Relaxed structures: Fm-3m Cu(110) on C2/m MgV2O6(10-1)

7 cells of Cu(110) on 2 of MgV2O6(10-1), with [001] along [010]; the film is strained by +1.4% and −2.8% in the plane and +1.4% along its normal. The learned potential PET-MAD placed the film on the substrate, for up to three pairs of terminations. DFT then relaxed up to 6 Å on each side of the interface, with the rest of the substrate held and the rest of the film rigid, and the same atoms of each slab alone.

The interface (Cu70Mg12O72V24), relaxed in r2SCAN+rVV10:
178
Lattice="3.4688 0 0 0 17.9205 0 0 0 44.8" pbc="T T F"
O 0.003 6.07 7.086
O 0.003 15.03 7.086
O 1.738 4.071 7.218
O 1.738 13.032 7.218
O 0.002 8.691 7.744
O 0.002 17.651 7.744
V 3.467 4.003 7.799
V 3.467 12.964 7.799
O 0.004 2.277 8
O 0.004 11.238 8
Mg 1.733 1.04 8.158
Mg 1.733 10 8.158
V 0.002 7.112 8.344
V 0.002 16.072 8.344
O 1.735 6.939 8.948
O 1.735 15.899 8.948
O 3.467 4.631 9.318
O 3.467 13.592 9.318
O 1.736 0.602 10.103
O 1.736 9.562 10.103
O 0 7.435 10.471
O 0 16.395 10.471
O 1.734 3.068 11.043
V 1.734 7.24 11.037
O 1.734 12.028 11.043
V 1.734 16.201 11.037
Mg 3.463 4.362 11.291
Mg 3.463 13.322 11.291
V 1.734 1.479 11.522
O 1.734 5.65 11.536
V 1.734 10.439 11.522
O 1.734 14.61 11.536
O 0 1.281 12.084
O 0 10.241 12.084
O 1.734 8.156 12.443
O 1.734 17.116 12.443
O 0 3.916 13.251
O 0 12.876 13.251
O 1.734 1.831 13.61
O 1.734 10.791 13.61
O 0 6.444 14.14
O 0 15.404 14.14
V 0 1.662 14.181
V 0 10.622 14.181
Mg 1.734 7.734 14.414
Mg 1.734 16.694 14.414
V 0 4.845 14.648
V 0 13.805 14.648
O 0 0.064 14.688
O 0 9.024 14.688
O 1.734 4.676 15.218
O 1.734 13.637 15.218
O 0 2.591 15.578
O 0 11.552 15.578
O 1.734 7.311 16.385
O 1.734 16.272 16.385
O 0 5.226 16.745
O 0 14.187 16.745
O 1.734 0.879 17.275
V 1.734 5.058 17.315
O 1.734 9.839 17.275
V 1.734 14.018 17.315
Mg 0 2.169 17.549
Mg 0 11.129 17.549
O 1.734 3.459 17.823
V 1.734 8.241 17.782
O 1.734 12.419 17.823
V 1.734 17.201 17.782
O 0 8.072 18.353
O 0 17.032 18.353
O 1.734 5.987 18.712
O 1.734 14.947 18.712
O 0 1.747 19.52
O 0 10.707 19.52
O 1.728 8.6 19.863
O 1.735 17.592 19.906
O 3.436 4.252 20.406
V 3.461 8.419 20.41
O 0.033 13.197 20.488
V 0 17.396 20.472
Mg 1.706 5.544 20.656
Mg 1.752 14.5 20.674
V 3.443 2.663 20.909
V 0.042 11.587 20.943
O 0 15.798 20.918
O 3.436 6.839 20.956
O 1.71 2.461 21.498
O 1.786 11.41 21.547
O 3.466 9.373 21.798
O 0.003 0.344 21.915
O 1.624 5.057 22.599
O 1.698 14.35 22.672
O 3.441 3.012 23.015
O 0.092 11.843 23.067
V 1.712 2.994 23.534
O 1.454 7.617 23.501
Mg 3.191 8.582 23.581
V 1.863 11.584 23.622
Mg 0.075 0.157 23.902
V 1.46 5.949 24.018
O 1.736 16.742 24.147
V 1.657 15.006 24.179
O 1.794 1.425 24.36
O 2.007 10.053 24.399
O 3.184 6.112 24.693
O 3.383 14.776 24.81
O 1.569 4.07 24.891
O 1.775 12.674 24.901
Cu 2.397 1.568 26.365
Cu 2.45 9.44 26.366
Cu 2.416 16.994 26.443
Cu 2.598 6.785 26.468
Cu 2.473 4.152 26.565
Cu 2.505 11.989 26.566
Cu 2.616 14.493 26.6
Cu 0.686 0.356 27.647
Cu 0.798 8.096 27.627
Cu 0.712 2.878 27.724
Cu 0.744 10.637 27.715
Cu 0.784 5.496 27.756
Cu 0.805 13.201 27.833
Cu 0.797 15.76 27.776
Cu 2.459 1.641 28.937
Cu 2.511 9.334 28.924
Cu 2.501 4.209 28.998
Cu 2.507 6.793 28.952
Cu 2.518 11.888 29.02
Cu 2.517 14.469 29.048
Cu 2.494 17.029 28.981
Cu 0.757 0.383 30.24
Cu 0.77 8.059 30.233
Cu 0.759 2.928 30.264
Cu 0.767 5.503 30.274
Cu 0.781 10.596 30.261
Cu 0.775 13.17 30.317
Cu 0.767 15.752 30.296
Cu 2.501 1.655 31.515
Cu 2.498 4.215 31.526
Cu 2.503 6.78 31.514
Cu 2.506 9.325 31.51
Cu 2.508 11.881 31.537
Cu 2.503 14.46 31.547
Cu 2.499 17.028 31.528
Cu 0.768 0.374 32.804
Cu 0.768 2.934 32.804
Cu 0.768 5.495 32.804
Cu 0.768 8.055 32.804
Cu 0.768 10.615 32.804
Cu 0.768 13.175 32.804
Cu 0.768 15.735 32.804
Cu 2.502 1.654 34.057
Cu 2.502 4.215 34.057
Cu 2.502 6.775 34.057
Cu 2.502 9.335 34.057
Cu 2.502 11.895 34.057
Cu 2.502 14.455 34.057
Cu 2.502 17.015 34.057
Cu 0.768 0.376 35.312
Cu 0.768 2.936 35.312
Cu 0.768 5.496 35.312
Cu 0.768 8.056 35.312
Cu 0.768 10.616 35.312
Cu 0.768 13.176 35.312
Cu 0.768 15.736 35.312
Cu 2.501 1.653 36.611
Cu 2.501 4.213 36.611
Cu 2.501 6.773 36.611
Cu 2.501 9.333 36.611
Cu 2.501 11.893 36.611
Cu 2.501 14.453 36.611
Cu 2.501 17.013 36.611
Cu 0.766 0.372 37.775
Cu 0.766 2.932 37.775
Cu 0.766 5.492 37.775
Cu 0.766 8.052 37.775
Cu 0.766 10.612 37.775
Cu 0.766 13.172 37.775
Cu 0.766 15.732 37.775

The strained slab of Fm-3m Cu(110) alone (Cu70), relaxed in r2SCAN+rVV10:
70
Lattice="3.4688 0 0 0 17.9205 0 0 0 25.6" pbc="T T F"
Cu 2.499 1.639 7.155
Cu 2.5 4.199 7.154
Cu 2.5 6.759 7.155
Cu 2.499 9.319 7.155
Cu 2.499 11.879 7.155
Cu 2.499 14.44 7.156
Cu 2.499 17 7.156
Cu 0.765 0.36 8.319
Cu 0.765 2.92 8.318
Cu 0.765 5.48 8.319
Cu 0.765 8.04 8.319
Cu 0.765 10.599 8.319
Cu 0.765 13.16 8.319
Cu 0.765 15.721 8.32
Cu 2.499 1.641 9.634
Cu 2.5 4.201 9.633
Cu 2.499 6.76 9.634
Cu 2.499 9.32 9.635
Cu 2.499 11.881 9.634
Cu 2.499 14.441 9.635
Cu 2.499 17.002 9.635
Cu 0.765 0.361 10.89
Cu 0.765 2.921 10.89
Cu 0.765 5.481 10.89
Cu 0.765 8.041 10.89
Cu 0.765 10.601 10.89
Cu 0.765 13.161 10.89
Cu 0.765 15.721 10.891
Cu 2.5 1.641 12.164
Cu 2.5 4.201 12.164
Cu 2.5 6.761 12.164
Cu 2.499 9.321 12.164
Cu 2.5 11.881 12.164
Cu 2.499 14.441 12.164
Cu 2.499 17.001 12.164
Cu 0.765 0.361 13.433
Cu 0.765 2.921 13.433
Cu 0.765 5.481 13.433
Cu 0.765 8.042 13.433
Cu 0.765 10.602 13.433
Cu 0.765 13.162 13.433
Cu 0.765 15.722 13.433
Cu 2.499 1.641 14.685
Cu 2.499 4.202 14.685
Cu 2.499 6.762 14.685
Cu 2.499 9.322 14.685
Cu 2.499 11.882 14.685
Cu 2.499 14.442 14.685
Cu 2.499 17.002 14.685
Cu 0.765 0.363 15.941
Cu 0.765 2.923 15.941
Cu 0.765 5.483 15.941
Cu 0.765 8.043 15.941
Cu 0.765 10.603 15.941
Cu 0.765 13.163 15.941
Cu 0.765 15.723 15.941
Cu 2.498 1.64 17.239
Cu 2.498 4.2 17.239
Cu 2.498 6.76 17.239
Cu 2.498 9.32 17.239
Cu 2.498 11.88 17.239
Cu 2.498 14.44 17.239
Cu 2.498 17 17.239
Cu 0.763 0.359 18.404
Cu 0.763 2.919 18.404
Cu 0.763 5.479 18.404
Cu 0.763 8.039 18.404
Cu 0.763 10.599 18.404
Cu 0.763 13.159 18.404
Cu 0.763 15.719 18.404
